Relaxed structures from a DFT study of these cases:
- a 2-atom Ag cluster on monolayer h-BN
- a single Ag adatom on monolayer h-BN
- a 3-atom Ag cluster on monolayer h-BN
- a 4-atom Ag cluster on monolayer h-BN
- a 5-atom Ag cluster on monolayer h-BN
- a 6-atom Ag cluster on monolayer h-BN

They can include metastable forms and reference structures, such as a clean host or a free molecule. Learned potentials proposed many of the starting structures, and made any amorphous part.

A slab (Ag5B25N25, net moment 1 μB), relaxed in r2SCAN+rVV10:
55
Lattice="12.4975 0 0 6.2488 10.8232 0 0 0 18.5" pbc="T T F"
B 9.998 0.004 1.947
N 5.002 7.215 1.927
B 5.003 8.659 1.933
N 13.745 9.382 1.922
N 16.248 9.382 1.905
B 0 0 1.984
B 2.499 0 2.019
B 4.999 0.001 2.008
B 7.498 0.004 1.957
N 1.249 0.721 2.013
N 3.749 0.722 2.024
N 6.249 0.722 1.993
N 8.748 0.722 1.955
N 11.248 0.722 1.973
B 1.249 2.163 2.026
B 3.75 2.164 2.027
B 6.25 2.165 2.012
B 8.748 2.164 2
B 11.247 2.164 2.007
N 2.499 2.886 2.032
N 5 2.886 2.021
N 7.499 2.886 2.014
N 9.998 2.886 2.014
N 12.497 2.886 2.025
B 2.5 4.326 2.028
B 5.002 4.327 2.012
B 7.499 4.328 2.02
B 9.997 4.328 2.028
B 12.494 4.326 2.033
N 3.75 5.049 2.006
N 13.747 5.05 2.034
N 6.249 5.051 2.006
N 8.748 5.051 2.024
N 11.247 5.051 2.032
B 3.765 6.487 2.002
B 6.252 6.493 1.977
B 8.748 6.493 2.017
B 11.244 6.493 2.02
B 13.733 6.487 2.034
N 7.499 7.215 1.994
N 9.997 7.215 2.018
N 12.495 7.216 2
B 7.498 8.659 1.991
B 9.997 8.659 2.015
B 12.495 8.661 1.979
B 14.996 8.676 1.958
N 6.249 9.38 1.955
N 8.748 9.38 2.012
N 11.248 9.38 2.002
N 14.998 7.217 2.062
Ag 15.117 7.413 4.44
Ag 16.391 9.771 5.202
Ag 13.694 9.524 5.527
Ag 5.147 7.375 5.557
Ag 15.334 7.852 6.978

A slab (Ag5B25N25, net moment 1 μB), relaxed in r2SCAN+rVV10:
55
Lattice="12.4975 0 0 6.2488 10.8232 0 0 0 18.5" pbc="T T F"
N 11.251 5.05 1.912
B 11.25 6.495 1.927
N 10 7.218 1.904
B 0.001 0 2.017
B 2.499 0.001 2.018
B 4.998 -0.001 2.014
B 9.998 -0.001 2.016
N 1.25 0.722 2.023
N 3.749 0.722 2.024
N 6.248 0.721 2.022
N 8.748 0.721 2.014
N 11.248 0.721 2.011
B 1.251 2.164 2.019
B 3.748 2.164 2.033
B 6.246 2.162 2.029
B 8.749 2.161 2.003
B 11.251 2.162 1.99
N 2.5 2.887 2.025
N 4.999 2.886 2.034
N 7.498 2.885 2.02
N 9.999 2.883 1.965
N 12.498 2.886 1.993
B 2.499 4.329 2.015
B 4.996 4.328 2.028
B 7.486 4.322 2.031
B 10.014 4.32 1.976
B 12.501 4.328 1.966
N 3.749 5.05 2.021
N 6.248 5.052 2.018
N 13.747 5.05 1.985
B 3.748 6.493 2.017
B 6.246 6.497 1.998
B 8.749 6.513 1.971
B 13.748 6.493 1.988
N 4.998 7.216 2.011
N 7.496 7.218 1.957
N 12.498 7.215 1.957
N 14.997 7.215 2.009
B 7.498 8.663 1.985
B 9.999 8.662 1.961
B 12.497 8.658 1.986
B 14.996 8.658 2.015
B 17.496 8.659 2.014
N 6.248 9.381 2.008
N 8.748 9.381 1.99
N 11.248 9.38 1.982
N 13.746 9.38 2.01
N 16.246 9.38 2.019
B 13.746 10.822 2.019
N 8.75 5.053 2.051
Ag 8.969 5.195 4.41
Ag 11.231 6.436 5.365
Ag 8.823 7.704 5.556
Ag 10.935 3.74 5.669
Ag 9.146 5.375 6.99

A slab (Ag5B25N25, net moment 1 μB), relaxed in PBEsol:
55
Lattice="12.5185 0 0 6.2592 10.8413 0 0 0 18.5311" pbc="T T F"
B 10.015 0 1.92
N 8.763 0.723 1.901
N 11.267 0.723 1.908
B 8.762 2.168 1.949
N 16.274 9.395 1.944
B 2.503 0 2.026
B 7.515 0 1.976
B 12.517 0.001 1.977
N 1.252 0.723 2.001
N 3.756 0.723 2.037
N 6.26 0.722 2.018
B 1.253 2.167 2.011
B 3.756 2.169 2.037
B 6.26 2.17 2.014
B 11.264 2.167 1.957
N 2.504 2.891 2.033
N 5.008 2.891 2.034
N 7.511 2.892 1.984
N 10.014 2.891 1.952
N 12.519 2.891 1.991
B 2.504 4.337 2.031
B 5.007 4.337 2.031
B 7.512 4.337 2.008
B 10.014 4.336 1.994
B 12.518 4.338 2.011
N 3.755 5.06 2.033
N 6.259 5.059 2.026
N 8.763 5.059 2.009
N 11.267 5.06 2.011
N 13.77 5.059 2.028
B 3.756 6.505 2.019
B 6.259 6.505 2.024
B 8.763 6.505 2.024
B 11.266 6.505 2.023
B 13.771 6.505 2.021
N 5.007 7.228 2.013
N 7.511 7.227 2.027
N 10.015 7.228 2.029
N 12.519 7.228 2.022
N 15.022 7.228 2.011
B 5.008 8.672 1.988
B 7.512 8.672 2.022
B 10.014 8.673 2.032
B 12.518 8.673 2.013
B 15.022 8.673 1.98
N 6.259 9.396 1.998
N 8.763 9.396 2.031
N 11.266 9.396 2.029
N 13.77 9.395 1.978
B 11.265 10.84 2.031
Ag 7.302 0.67 5.078
Ag 12.258 2.386 5.098
Ag 15.531 9.74 5.198
Ag 18.073 10.618 5.22
Ag 9.775 1.542 5.317

A slab (Ag5B25N25, net moment 1 μB), relaxed in rev-vdW-DF2:
55
Lattice="12.5465 0 0 6.2732 10.8656 0 0 0 18.5725" pbc="T T F"
B 10.037 0 1.905
N 8.783 0.724 1.892
N 11.292 0.725 1.898
B 8.781 2.173 1.941
B 11.291 2.172 1.94
N 10.037 2.897 1.948
N 16.311 9.416 1.937
B 2.509 0 2.031
B 5.018 -0.001 2.032
B 7.531 0 1.959
B 12.545 0.001 1.964
N 1.254 0.724 1.995
N 3.764 0.724 2.044
N 6.274 0.724 2.007
B 1.256 2.172 2.004
B 3.764 2.173 2.043
B 6.274 2.174 2.011
N 2.509 2.897 2.039
N 5.019 2.897 2.042
N 7.528 2.898 1.985
N 12.547 2.897 1.981
B 2.509 4.347 2.043
B 5.019 4.347 2.047
B 7.529 4.346 2.021
B 10.037 4.346 2.002
B 12.546 4.347 2.014
N 3.764 5.071 2.049
N 6.273 5.07 2.044
N 8.783 5.07 2.026
N 11.292 5.071 2.022
N 13.8 5.071 2.038
B 3.764 6.52 2.032
B 6.273 6.519 2.042
B 8.783 6.519 2.046
B 11.292 6.519 2.041
B 13.801 6.52 2.034
N 5.019 7.244 2.024
N 7.528 7.244 2.046
N 12.547 7.244 2.037
N 15.056 7.244 2.019
B 5.019 8.692 1.986
B 7.528 8.692 2.032
B 12.547 8.693 2.02
B 15.056 8.693 1.975
N 6.273 9.417 1.995
N 8.782 9.417 2.044
N 11.292 9.417 2.039
N 13.801 9.416 1.972
N 10.037 7.244 2.051
B 10.037 8.692 2.05
Ag 7.278 0.677 5.197
Ag 12.335 2.448 5.217
Ag 9.8 1.581 5.327
Ag 15.568 9.746 5.255
Ag 18.159 10.651 5.269

A slab (Ag5B25N25, net moment 1 μB), relaxed in PBEsol:
55
Lattice="12.5185 0 0 6.2592 10.8413 0 0 0 18.5311" pbc="T T F"
B 0.001 0 1.99
B 2.503 0.001 1.995
B 5.007 -0.001 1.994
B 7.51 0 1.995
B 10.015 -0.001 1.991
N 1.252 0.723 1.991
N 3.755 0.723 1.996
N 6.258 0.723 2
N 8.763 0.722 1.997
N 11.268 0.722 1.988
B 1.253 2.168 1.995
B 3.754 2.167 2.005
B 6.256 2.166 2.021
B 8.764 2.164 2.017
B 11.27 2.165 1.995
N 2.504 2.892 1.996
N 5.006 2.89 2.018
N 7.51 2.888 2.041
N 10.016 2.887 2.007
N 12.519 2.89 1.994
B 2.503 4.337 1.994
B 5.005 4.335 2.021
B 12.522 4.335 1.989
N 3.756 5.058 2
N 6.258 5.061 2.041
N 11.269 5.06 1.992
N 13.77 5.059 1.98
B 3.754 6.504 1.995
B 6.256 6.508 2.017
B 11.27 6.506 1.987
B 13.771 6.504 1.98
N 5.006 7.228 1.997
N 7.508 7.231 2.006
N 10.017 7.23 1.99
N 12.519 7.227 1.972
N 15.023 7.228 1.981
B 7.51 8.678 1.995
B 10.016 8.677 1.988
B 12.519 8.673 1.98
B 15.021 8.673 1.984
B 17.525 8.674 1.99
N 6.258 9.396 1.988
N 8.763 9.396 1.993
N 11.268 9.396 1.98
N 13.77 9.397 1.981
N 16.273 9.396 1.984
B 7.496 4.327 2.083
B 10.031 4.327 2.061
N 8.764 5.06 2.139
B 8.763 6.525 2.06
Ag 8.926 5.157 4.437
Ag 8.347 7.4 5.909
Ag 10.449 3.459 5.959
Ag 10.765 6.161 6.102
Ag 8.368 4.893 6.984

A slab (Ag5B25N25, net moment 1 μB), relaxed in rev-vdW-DF2:
55
Lattice="12.5465 0 0 6.2732 10.8656 0 0 0 18.5725" pbc="T T F"
N 11.295 5.07 1.928
B 11.294 6.521 1.939
N 10.038 7.246 1.921
B 0 0 2.013
B 2.509 0.001 2.014
B 5.018 -0.001 2.014
B 10.038 -0.001 2.018
N 1.255 0.724 2.019
N 3.764 0.724 2.024
N 6.273 0.724 2.027
N 8.782 0.724 2.022
N 11.292 0.724 2.009
B 1.255 2.173 2.016
B 3.763 2.172 2.036
B 6.27 2.17 2.041
B 8.784 2.17 2.021
B 11.295 2.171 1.994
N 2.509 2.897 2.025
N 5.018 2.897 2.045
N 7.527 2.896 2.042
N 10.038 2.894 1.985
N 12.547 2.897 1.992
B 2.508 4.345 2.015
B 5.014 4.345 2.04
B 10.055 4.337 2.009
B 12.55 4.345 1.967
N 3.763 5.071 2.027
N 6.272 5.071 2.041
N 13.802 5.07 1.982
B 6.271 6.522 2.017
B 8.783 6.539 2.005
B 13.801 6.519 1.986
B 16.309 6.519 2.022
N 5.019 7.244 2.019
N 7.526 7.246 1.979
N 12.547 7.244 1.958
N 15.055 7.243 2.01
B 5.018 8.693 2.016
B 7.527 8.697 1.989
B 10.038 8.696 1.962
B 12.546 8.693 1.984
B 15.055 8.692 2.015
N 6.273 9.418 2.006
N 8.782 9.417 1.988
N 11.292 9.418 1.979
N 13.801 9.416 2.01
N 16.31 9.417 2.02
B 13.801 10.864 2.023
B 7.515 4.339 2.069
N 8.786 5.072 2.106
Ag 9.01 5.214 4.476
Ag 11.278 6.455 5.478
Ag 8.838 7.731 5.683
Ag 10.978 3.725 5.768
Ag 9.138 5.35 7.091

A slab (Ag6B25N25), relaxed in r2SCAN+rVV10:
56
Lattice="12.4975 0 0 6.2488 10.8232 0 0 0 18.5" pbc="T T F"
B 7.498 0.003 1.913
N 6.249 0.722 1.873
N 8.75 0.721 1.893
B 6.25 2.164 1.89
B 8.749 2.166 1.907
N 4.999 2.887 1.929
N 7.499 2.887 1.873
B 0 -0.001 2.043
B 5.002 0 1.95
B 9.998 -0.001 1.974
N 1.25 0.721 2.044
N 3.749 0.721 1.988
N 11.247 0.722 2.016
B 1.25 2.165 2.041
B 3.748 2.166 1.984
B 11.248 2.166 2.006
N 2.5 2.887 2.025
N 9.999 2.886 1.958
N 12.498 2.886 2.038
B 2.499 4.33 2.037
B 5 4.332 1.975
B 7.497 4.328 1.954
B 9.999 4.328 2.002
B 12.497 4.329 2.044
N 8.748 5.05 2.007
N 3.75 5.051 2.025
N 6.249 5.052 1.972
N 11.247 5.05 2.036
B 3.75 6.495 2.038
B 6.249 6.494 2.022
B 8.748 6.494 2.035
B 11.247 6.493 2.041
B 13.747 6.494 2.045
N 4.999 7.215 2.037
N 7.499 7.215 2.039
N 9.998 7.215 2.038
N 12.497 7.215 2.035
N 14.997 7.216 2.04
B 4.999 8.658 2.037
B 7.498 8.658 2.049
B 9.997 8.658 2.021
B 12.495 8.656 1.996
B 14.999 8.658 2.01
N 6.249 9.38 2.048
N 8.748 9.38 2.039
N 11.247 9.379 1.973
N 13.747 9.381 1.975
N 16.247 9.38 2.006
B 8.746 10.822 2.028
N 13.747 5.051 2.051
Ag 4.709 0.449 4.945
Ag 13.382 9.902 4.916
Ag 9.194 0.94 4.984
Ag 5.299 3.166 4.955
Ag 8.055 3.475 5.008
Ag 6.863 1.4 6.173

A slab (Ag6B25N25), relaxed in r2SCAN+rVV10:
56
Lattice="12.4975 0 0 6.2488 10.8232 0 0 0 18.5" pbc="T T F"
N 14.997 7.215 1.849
B 14.997 8.658 1.841
N 13.747 9.38 1.848
N 16.247 9.38 1.846
N 8.747 0.722 1.936
B 13.749 6.494 1.927
B 16.246 6.498 1.931
N 5 7.216 1.938
N 12.498 7.215 1.939
B 12.502 8.658 1.932
B 17.495 8.659 1.926
B 13.747 10.821 1.926
B 16.244 10.82 1.928
B 5 0.002 2.013
N 6.249 0.721 1.989
N 11.248 0.722 1.995
B 6.25 2.164 2.031
B 8.748 2.163 2.012
B 11.247 2.167 2.031
N 7.499 2.886 2.042
N 9.998 2.886 2.042
B 5.001 4.328 2.031
B 12.498 4.331 2.032
B 14.995 4.329 2.013
N 3.75 5.051 1.996
N 6.249 5.051 2.042
N 11.248 5.052 2.044
N 13.748 5.051 1.989
B 6.248 6.495 2.013
B 11.249 6.495 2.017
N 7.498 7.215 2.044
N 9.999 7.216 2.047
B 7.497 8.658 2.033
B 9.996 8.657 2.035
N 6.248 9.38 1.989
N 11.248 9.38 1.997
B 6.25 10.821 2.014
B 2.499 0 2.057
N 1.249 0.721 2.058
N 3.749 0.721 2.055
B 1.249 2.165 2.057
B 3.75 2.165 2.055
N 2.5 2.887 2.055
N 4.999 2.886 2.052
N 12.498 2.887 2.052
B 7.499 4.329 2.058
B 9.998 4.33 2.059
N 8.748 5.051 2.068
B 8.748 6.494 2.061
N 8.748 9.38 2.054
Ag 10.725 0.154 4.933
Ag 11.994 9.197 4.936
Ag 3.522 5.78 4.958
Ag 13.971 7.449 5.222
Ag 16.552 8.369 5.22
Ag 14.463 10.146 5.209

A slab (Ag6B25N25), relaxed in r2SCAN+rVV10:
56
Lattice="12.4975 0 0 6.2488 10.8232 0 0 0 18.5" pbc="T T F"
N 11.248 5.051 1.948
B 11.247 6.495 1.886
N 9.997 7.216 1.858
N 12.498 7.214 1.858
B 9.999 8.659 1.886
B 12.497 8.658 1.886
N 8.748 9.38 1.946
N 11.248 9.381 1.86
N 13.747 9.38 1.947
B 0 0 2.048
B 7.498 0 1.994
B 9.998 0.001 2.048
N 1.25 0.721 2.04
N 3.749 0.722 1.994
N 6.248 0.721 1.991
N 8.748 0.721 2.037
B 1.249 2.165 2.046
B 3.749 2.167 2.035
B 6.249 2.163 2.036
B 8.748 2.164 2.045
B 11.249 2.164 2.048
N 2.5 2.887 2.048
N 7.498 2.886 2.047
N 9.998 2.886 2.039
N 12.498 2.887 2.037
B 7.497 4.328 2.034
B 10.001 4.328 1.996
B 12.498 4.329 1.994
B 14.996 4.33 2.037
N 8.748 5.051 1.994
N 13.747 5.051 1.992
B 3.751 6.493 2.036
B 6.25 6.495 2.036
B 8.75 6.497 1.954
B 13.743 6.494 1.955
N 5 7.215 2.048
N 7.499 7.216 1.99
N 14.997 7.215 1.997
B 4.999 8.659 2.045
B 7.498 8.659 1.993
B 14.996 8.661 1.997
N 6.249 9.38 2.036
N 16.246 9.38 2.04
B 8.746 10.821 1.996
B 11.25 10.82 1.954
N 11.248 0.721 2.058
N 4.999 2.886 2.052
B 4.999 4.329 2.06
N 3.749 5.051 2.053
N 6.249 5.051 2.052
Ag 4.097 0.052 5.003
Ag 9.122 5.725 5
Ag 14.193 7.239 4.994
Ag 11.674 6.429 5.203
Ag 9.68 8.312 5.204
Ag 12.307 9.097 5.205

A slab (Ag6B25N25), relaxed in r2SCAN+rVV10:
56
Lattice="12.4975 0 0 6.2488 10.8232 0 0 0 18.5" pbc="T T F"
B 12.498 0.003 1.903
N 1.251 0.721 1.877
N 11.248 0.722 1.874
B 1.251 2.165 1.9
B 11.251 2.163 1.902
N 12.498 2.887 1.876
B 2.499 -0.001 1.962
B 4.999 -0.001 2.038
B 7.497 -0.001 2.025
B 10 0.002 1.952
N 3.748 0.722 2.011
N 6.249 0.722 2.041
N 8.748 0.721 1.981
B 3.749 2.166 2.002
B 6.248 2.164 2.042
B 8.746 2.164 1.994
N 2.5 2.886 1.953
N 4.999 2.886 2.037
N 7.499 2.886 2.033
N 9.998 2.887 1.959
B 2.5 4.329 2.002
B 4.999 4.329 2.045
B 7.498 4.329 2.042
B 9.999 4.333 1.994
B 12.497 4.329 1.961
N 13.747 5.05 2.01
N 3.749 5.051 2.037
N 8.749 5.051 2.032
N 11.248 5.052 1.986
B 3.749 6.493 2.043
B 6.248 6.493 2.043
B 8.749 6.494 2.038
B 11.248 6.495 2.028
B 13.747 6.494 2.038
N 4.999 7.216 2.034
N 7.498 7.215 2.033
N 9.998 7.216 2.036
N 12.498 7.215 2.042
N 14.996 7.215 2.042
B 4.997 8.657 1.995
B 7.501 8.657 1.995
B 9.998 8.659 2.028
B 12.497 8.658 2.048
B 14.996 8.658 2.025
N 6.249 9.38 1.961
N 8.749 9.38 1.988
N 11.248 9.38 2.043
N 13.747 9.38 2.039
N 16.246 9.38 1.982
N 6.249 5.051 2.052
Ag 10.349 2.775 4.904
Ag 6.317 9.743 4.91
Ag 10.01 0.015 4.981
Ag 1.945 0.959 5.004
Ag 13.056 3.373 5.004
Ag 12.067 1.2 6.174

A slab (Ag6B25N25), relaxed in r2SCAN+rVV10:
56
Lattice="12.4975 0 0 6.2488 10.8232 0 0 0 18.5" pbc="T T F"
B 11.248 6.497 1.901
N 9.997 7.216 1.873
N 12.497 7.215 1.866
B 9.998 8.66 1.893
B 12.496 8.658 1.887
N 8.747 9.38 1.947
N 11.248 9.381 1.865
N 13.747 9.381 1.937
B 0.001 0 2.045
B 2.498 -0.001 1.998
B 5 -0.001 1.953
B 7.498 0.002 1.98
B 9.999 0 2.041
N 1.25 0.722 2.036
N 3.75 0.721 2.006
N 6.249 0.722 1.977
N 8.748 0.721 2.028
B 1.251 2.164 2.042
B 3.75 2.165 2.038
B 6.249 2.165 2.026
B 8.748 2.165 2.038
B 11.248 2.164 2.045
N 2.5 2.886 2.042
N 4.999 2.886 2.044
N 7.499 2.886 2.038
N 9.998 2.886 2.037
N 12.498 2.886 2.036
B 2.5 4.329 2.028
B 7.498 4.329 2.034
B 9.995 4.328 2.003
B 12.501 4.327 1.997
N 3.749 5.051 2.047
N 6.249 5.051 2.049
N 8.748 5.051 1.994
N 11.248 5.051 1.97
N 13.748 5.05 1.979
B 3.751 6.493 2.037
B 6.249 6.493 2.045
B 8.75 6.493 1.964
B 13.744 6.494 1.954
N 7.5 7.215 2.013
N 14.997 7.215 1.998
B 5 8.659 2.047
B 7.498 8.659 2.002
B 14.998 8.66 1.993
N 6.249 9.38 2.039
N 16.246 9.38 2.033
N 11.248 0.721 2.053
B 5 4.329 2.054
N 4.999 7.215 2.051
Ag 11.411 5.552 4.878
Ag 13.845 6.906 4.96
Ag 9.339 7.407 4.988
Ag 13.25 9.624 4.962
Ag 10.496 9.937 5.01
Ag 11.678 7.854 6.167

A slab (Ag6B25N25), relaxed in PBEsol:
56
Lattice="12.5185 0 0 6.2592 10.8413 0 0 0 18.5311" pbc="T T F"
B 11.266 6.506 1.917
N 10.014 7.229 1.89
N 12.519 7.226 1.89
B 10.015 8.674 1.917
B 12.517 8.672 1.917
N 11.267 9.397 1.891
B -0.001 0 2.033
B 10.015 0 2.033
N 1.251 0.723 2.032
N 3.755 0.724 2.011
N 6.26 0.722 1.997
N 8.762 0.722 2.026
N 11.266 0.723 2.041
B 1.251 2.169 2.034
B 3.755 2.171 2.034
B 6.26 2.166 2.03
B 8.763 2.167 2.034
B 11.267 2.168 2.033
N 2.504 2.892 2.039
N 5.008 2.891 2.044
N 7.511 2.891 2.039
N 10.015 2.89 2.031
N 12.518 2.891 2.027
B 5.008 4.337 2.048
B 7.51 4.335 2.033
B 10.018 4.335 2.005
B 12.518 4.336 1.997
B 15.021 4.338 2.031
N 3.756 5.06 2.045
N 6.26 5.06 2.044
N 8.764 5.059 2.011
N 11.267 5.059 1.962
N 13.77 5.059 1.998
B 3.758 6.505 2.035
B 6.261 6.506 2.03
B 8.765 6.508 1.977
B 13.766 6.505 1.978
N 5.008 7.228 2.039
N 7.512 7.228 1.996
N 15.022 7.228 2.013
B 5.008 8.674 2.034
B 7.511 8.674 1.996
B 15.021 8.676 2.006
N 6.259 9.396 2.026
N 8.762 9.396 1.961
N 13.77 9.395 1.961
N 16.274 9.396 2.032
B 8.761 10.84 2.005
B 11.268 10.838 1.977
B 13.771 10.84 1.996
Ag 4.135 0.023 5.069
Ag 9.156 5.764 5.065
Ag 14.192 7.242 5.059
Ag 11.691 6.448 5.308
Ag 9.72 8.327 5.311
Ag 12.332 9.094 5.31

A slab (Ag6B25N25), relaxed in rev-vdW-DF2:
56
Lattice="12.5465 0 0 6.2732 10.8656 0 0 0 18.5725" pbc="T T F"
B 11.29 6.52 1.909
N 10.036 7.245 1.886
N 12.547 7.242 1.886
B 10.038 8.694 1.908
B 12.546 8.691 1.908
N 11.293 9.418 1.887
B 0 0 2.049
B 2.508 -0.001 2.003
B 10.037 0 2.049
N 1.255 0.724 2.042
N 3.764 0.725 2.006
N 6.273 0.723 1.998
N 8.782 0.724 2.04
B 1.254 2.173 2.047
B 3.764 2.175 2.039
B 6.274 2.171 2.038
B 8.783 2.172 2.047
B 11.292 2.173 2.049
N 7.527 2.897 2.05
N 10.037 2.897 2.042
N 12.546 2.898 2.04
B 2.509 4.348 2.039
B 7.527 4.346 2.039
B 10.04 4.345 2.004
B 12.546 4.346 2.001
N 8.783 5.071 2.006
N 11.292 5.071 1.961
N 13.801 5.071 1.999
B 3.766 6.519 2.04
B 6.275 6.52 2.038
B 8.784 6.522 1.967
B 13.798 6.519 1.968
N 7.529 7.244 1.998
N 15.056 7.243 2.008
B 5.019 8.693 2.047
B 7.528 8.693 2
B 15.055 8.694 2.004
N 6.273 9.417 2.039
N 8.782 9.417 1.96
N 13.801 9.416 1.96
N 16.31 9.416 2.042
B 11.293 10.863 1.967
B 13.801 10.864 2
N 11.291 0.724 2.059
N 2.509 2.898 2.05
N 5.019 2.897 2.054
B 5.019 4.346 2.06
N 3.765 5.071 2.055
N 6.274 5.071 2.054
N 5.02 7.244 2.05
Ag 4.143 0.079 5.178
Ag 9.127 5.75 5.174
Ag 14.27 7.231 5.17
Ag 11.715 6.437 5.333
Ag 9.717 8.36 5.335
Ag 12.382 9.129 5.334

A slab (Ag6B25N25), relaxed in PBEsol:
56
Lattice="12.5185 0 0 6.2592 10.8413 0 0 0 18.5311" pbc="T T F"
B 12.518 0.003 1.939
N 1.253 0.721 1.902
N 11.268 0.724 1.91
B 1.253 2.167 1.923
B 11.27 2.167 1.939
N 12.52 2.891 1.901
B 2.503 -0.001 1.976
B 5.008 0 2.028
B 10.017 0.003 1.989
N 3.755 0.723 2.008
N 6.26 0.724 2.032
N 8.761 0.723 2.002
B 3.756 2.169 1.996
B 6.258 2.169 2.03
B 8.761 2.168 2.012
N 2.505 2.89 1.955
N 5.007 2.892 2.022
N 7.511 2.891 2.03
N 10.015 2.892 1.987
B 2.504 4.335 1.996
B 5.006 4.337 2.027
B 7.511 4.337 2.033
B 10.017 4.341 2.006
B 12.518 4.335 1.975
N 3.754 5.059 2.022
N 6.259 5.058 2.037
N 8.763 5.059 2.029
N 11.268 5.062 1.993
N 13.77 5.059 2.008
B 3.755 6.504 2.031
B 6.259 6.503 2.033
B 8.764 6.505 2.03
B 11.267 6.507 2.021
B 13.769 6.505 2.028
N 5.007 7.227 2.03
N 7.511 7.226 2.029
N 10.014 7.229 2.028
N 12.519 7.229 2.03
N 15.021 7.227 2.032
B 5.005 8.671 2.012
B 7.513 8.67 2.007
B 10.015 8.674 2.022
B 12.518 8.674 2.035
B 15.022 8.672 2.025
N 6.259 9.395 1.988
N 8.762 9.395 1.994
N 11.266 9.397 2.03
N 13.771 9.395 2.032
N 16.274 9.396 2.002
B 13.769 10.84 2.025
Ag 10.047 0.026 5.026
Ag 10.388 2.762 4.951
Ag 6.325 9.787 4.955
Ag 1.929 0.965 5.095
Ag 13.07 3.359 5.094
Ag 12.078 1.196 6.235

A slab (Ag6B25N25), relaxed in rev-vdW-DF2:
56
Lattice="12.5465 0 0 6.2732 10.8656 0 0 0 18.5725" pbc="T T F"
B 0 0.003 1.928
N 1.255 0.724 1.903
N 11.292 0.724 1.905
B 1.255 2.174 1.92
B 11.294 2.172 1.927
N 12.547 2.898 1.903
B 2.509 0 1.972
B 5.018 -0.001 2.039
B 7.527 0 2.031
B 10.039 0.001 1.971
N 3.763 0.724 2.011
N 6.273 0.724 2.043
N 8.782 0.724 1.995
B 3.764 2.174 2.003
B 6.273 2.173 2.042
B 8.781 2.172 2.005
N 2.51 2.898 1.96
N 5.018 2.897 2.035
N 7.528 2.897 2.036
N 10.037 2.897 1.98
B 2.51 4.346 2.003
B 5.018 4.346 2.042
B 7.528 4.346 2.043
B 10.038 4.349 2.004
B 12.546 4.346 1.972
N 3.764 5.07 2.035
N 8.783 5.071 2.036
N 11.292 5.071 1.996
N 13.801 5.07 2.011
B 3.763 6.519 2.042
B 6.273 6.519 2.044
B 8.783 6.52 2.041
B 11.292 6.519 2.033
B 13.801 6.519 2.039
N 5.018 7.244 2.036
N 7.528 7.244 2.036
N 10.037 7.244 2.042
N 12.546 7.243 2.046
N 15.056 7.243 2.043
B 5.017 8.691 2.005
B 7.53 8.692 2.004
B 10.037 8.692 2.033
B 15.055 8.692 2.031
N 6.273 9.417 1.98
N 8.783 9.417 1.997
N 11.292 9.417 2.046
N 13.801 9.417 2.044
N 16.31 9.416 1.995
N 6.273 5.071 2.052
B 12.546 8.692 2.051
Ag 10.039 0.007 5.128
Ag 10.379 2.796 5.068
Ag 6.348 9.765 5.072
Ag 1.968 0.961 5.19
Ag 13.112 3.399 5.189
Ag 12.107 1.199 6.35
